Relaxed structures: Pnma GeS(001) on I-42d CuGaS2(110)

2 cells of GeS(001) on 2 of CuGaS2(110), with [010] along [1-10]; the film is strained by +4.2% and −0.5% in the plane and −3.6% along its normal. The learned potential PET-MAD placed the film on the substrate, for up to three pairs of terminations. DFT then relaxed up to 6 Å on each side of the interface, with the rest of the substrate held and the rest of the film rigid, and the same atoms of each slab alone.

The interface (24 Cu, 24 Ga, 40 Ge and 88 S atoms), relaxed in r2SCAN+rVV10:
176
Lattice="4.3727 6.0972 0 -8.5019 6.0972 0 0 0 60.48" pbc="T T F"
S -3.189 2.337 7.931
S -5.254 8.434 7.931
S -7.486 5.406 8.256
S -1.048 5.406 8.256
Cu -1.369 3.237 8.785
Ga -5.573 6.471 8.776
Ga 0.864 6.471 8.776
Cu -3.434 9.334 8.785
Cu -6.149 8.968 9.953
Cu 0.289 8.968 9.953
S -4.242 5.25 10.131
S 2.195 5.25 10.131
Ga -2.126 6.092 10.128
Ga 4.312 6.092 10.128
S 0.088 2.283 10.164
S -1.976 8.38 10.164
S -3.174 2.287 11.997
Ga -1.013 3.061 12.007
S -7.455 5.346 12.015
S -1.018 5.346 12.015
Cu -5.294 6.093 11.993
Cu 1.143 6.093 11.993
S -5.239 8.384 11.997
Ga -3.078 9.158 12.007
Cu 0 0 13.883
S 0.029 2.285 13.885
Ga -4.251 3.049 13.883
Ga 2.186 3.049 13.883
S -4.22 5.337 13.882
S 2.218 5.337 13.882
Cu -2.065 6.097 13.883
S -2.035 8.382 13.885
S -3.187 2.288 15.761
Cu -1.032 3.049 15.759
S -1.003 5.334 15.758
Ga -5.283 6.097 15.759
Ga 1.154 6.097 15.759
S -5.252 8.385 15.761
Cu -3.097 9.146 15.759
S -3.067 11.431 15.758
Ga 0 0 17.635
S 0.031 2.288 17.633
Cu -4.251 3.049 17.635
Cu 2.186 3.049 17.635
S -4.221 5.334 17.637
S 2.216 5.334 17.637
Ga -2.065 6.097 17.635
S -2.033 8.385 17.633
Ga -1.032 3.049 19.511
S -7.438 5.337 19.513
S -1.001 5.337 19.513
Cu -5.283 6.097 19.511
Cu 1.154 6.097 19.511
S -5.254 8.382 19.509
S 1.183 8.382 19.509
Ga -3.097 9.146 19.511
Cu 0 0 21.387
S 0.029 2.285 21.388
Ga -4.251 3.049 21.387
Ga 2.186 3.049 21.387
S -4.22 5.337 21.385
S 2.218 5.337 21.385
Cu -2.065 6.097 21.387
S -2.035 8.382 21.388
S -3.187 2.288 23.264
Cu -1.032 3.049 23.262
S -1.003 5.334 23.261
Ga -5.283 6.097 23.262
Ga 1.154 6.097 23.262
S -5.252 8.385 23.264
Cu -3.097 9.146 23.262
S -3.067 11.431 23.261
S 0.035 2.282 25.125
S 2.235 5.322 25.14
Ga -8.483 6.09 25.139
Ga -2.068 6.115 25.127
S -2.057 8.4 25.149
Cu 0.095 9.156 25.12
S -4.223 5.343 25.155
Cu -6.306 9.123 25.172
Ga -1.111 3.027 26.969
S -7.402 5.342 27.024
S -0.964 5.316 26.964
S -5.235 8.338 27.049
S 1.146 8.304 26.962
Cu -5.208 6.023 27.126
Cu 1.271 5.969 27.139
Ga -3.073 9.14 27.08
Ga 1.881 3.443 28.35
Cu 4.016 6.306 28.403
Cu -2.18 6.095 28.721
Ga -4.276 3.151 28.758
S -0.044 2.384 28.889
S -2.024 8.373 28.942
S -4.262 5.347 29.057
S 2.151 5.439 29.171
Ge -1.043 5.346 30.767
Ge 1.089 8.437 31.001
S -1.578 1.139 31.978
S 0.622 4.126 32.026
S -0.708 7.409 32.134
S -2.874 4.359 32.164
Ge -4.874 5.778 32.406
Ge -2.709 8.859 32.453
Ge -0.704 2.823 33.618
Ge 1.467 5.817 33.591
S -3.585 7.174 34.01
S -1.416 10.23 34.023
S -7.294 7.506 34.062
S -5.092 10.565 34.056
Ge -1.663 5.793 34.693
Ge 0.516 8.841 34.687
Ge -5.949 8.858 35.628
Ge -3.764 11.914 35.643
S -3.028 4.462 36.235
S -0.842 7.506 36.244
S 0.649 4.132 36.297
S 2.829 7.181 36.306
Ge -4.944 5.825 36.814
Ge -2.758 8.873 36.814
Ge -0.687 2.778 37.865
Ge 1.499 5.826 37.865
S -3.609 7.185 38.38
S -7.261 7.503 38.427
S -1.423 10.234 38.38
S -5.075 10.552 38.427
Ge -1.684 5.81 38.934
Ge 0.503 8.858 38.934
Ge -5.933 8.861 39.993
Ge -3.747 11.909 39.993
S 0.641 4.14 40.548
S -3.014 4.455 40.502
S 2.828 7.188 40.548
S -0.828 7.504 40.502
Ge -4.944 5.825 41.065
Ge -2.758 8.873 41.065
Ge -0.687 2.778 42.117
Ge 1.499 5.826 42.117
S -3.609 7.185 42.632
S -1.423 10.234 42.632
S -7.261 7.503 42.678
S -5.075 10.552 42.678
Ge -1.684 5.81 43.186
Ge 0.503 8.858 43.186
Ge -5.933 8.861 44.245
Ge -3.747 11.909 44.245
S 0.641 4.14 44.8
S -3.014 4.455 44.753
S 2.828 7.188 44.8
S -0.828 7.504 44.753
Ge -4.944 5.825 45.317
Ge -2.758 8.873 45.317
Ge -0.687 2.778 46.368
Ge 1.499 5.826 46.368
S -3.609 7.185 46.883
S -1.423 10.234 46.883
S -7.277 7.512 46.982
S -5.09 10.561 46.982
Ge -1.701 5.819 47.545
Ge 0.485 8.868 47.545
Ge -5.894 8.829 48.532
Ge -3.708 11.878 48.532
S -3.034 4.468 49.111
S -0.847 7.516 49.111
S 0.685 4.11 49.236
S 2.871 7.159 49.236
Ge -4.941 5.837 49.671
Ge -2.755 8.886 49.671
Ge -0.632 2.748 50.782
Ge 1.554 5.797 50.782
S -3.602 7.186 51.241
S -1.415 10.234 51.241
S -7.17 7.434 51.273
S -4.983 10.482 51.273
Ge -5.263 8.377 52.505
Ge -3.077 11.426 52.505

The strained slab of Pnma GeS(001) alone (40 Ge and 40 S atoms), relaxed in r2SCAN+rVV10:
80
Lattice="4.3727 6.0972 0 -8.5019 6.0972 0 0 0 35.84" pbc="T T F"
Ge -1.034 5.335 7.068
Ge 1.153 8.382 7.068
S 0.636 4.136 8.288
S -2.91 4.371 8.333
S 2.824 7.184 8.288
S -0.724 7.421 8.333
Ge -4.885 5.789 8.754
Ge -2.698 8.838 8.755
Ge -0.696 2.783 9.874
Ge 1.49 5.832 9.874
S -3.595 7.173 10.314
S -1.408 10.221 10.314
S -7.286 7.509 10.395
S -5.1 10.558 10.396
Ge -1.658 5.781 10.979
Ge 0.529 8.829 10.979
Ge -5.963 8.868 11.971
Ge -3.776 11.917 11.971
S -3.034 4.459 12.532
S -0.848 7.507 12.532
S 0.634 4.137 12.622
S 2.821 7.185 12.622
Ge -4.948 5.823 13.143
Ge -2.762 8.872 13.143
Ge -0.691 2.776 14.194
Ge 1.495 5.825 14.194
S -3.613 7.184 14.71
S -1.427 10.232 14.71
S -7.265 7.502 14.756
S -5.079 10.55 14.756
Ge -1.688 5.808 15.263
Ge 0.498 8.857 15.263
Ge -5.938 8.859 16.322
Ge -3.751 11.908 16.322
S -3.019 4.454 16.831
S -0.832 7.503 16.831
S 0.637 4.138 16.878
S 2.824 7.187 16.878
Ge -4.948 5.823 17.394
Ge -2.762 8.872 17.394
Ge -0.691 2.776 18.446
Ge 1.495 5.825 18.446
S -3.613 7.184 18.961
S -7.265 7.502 19.007
S -1.427 10.232 18.961
S -5.079 10.55 19.007
Ge -1.688 5.808 19.515
Ge 0.498 8.857 19.515
Ge -5.938 8.859 20.574
Ge -3.751 11.908 20.574
S 0.637 4.138 21.129
S -3.019 4.454 21.082
S 2.824 7.187 21.129
S -0.832 7.503 21.082
Ge -4.948 5.823 21.646
Ge -2.762 8.872 21.646
Ge -0.691 2.776 22.697
Ge 1.495 5.825 22.697
S -3.613 7.184 23.213
S -1.427 10.232 23.213
S -7.281 7.511 23.311
S -5.095 10.559 23.311
Ge -1.706 5.818 23.874
Ge 0.481 8.867 23.874
Ge -5.899 8.828 24.862
Ge -3.712 11.877 24.862
S -3.038 4.466 25.44
S -0.852 7.514 25.44
S 0.681 4.109 25.565
S 2.867 7.157 25.565
Ge -4.946 5.835 26
Ge -2.759 8.884 26
Ge -0.636 2.746 27.111
Ge 1.55 5.795 27.111
S -3.606 7.184 27.57
S -7.174 7.432 27.602
S -1.42 10.233 27.57
S -4.987 10.481 27.602
Ge -5.267 8.376 28.834
Ge -3.081 11.424 28.834
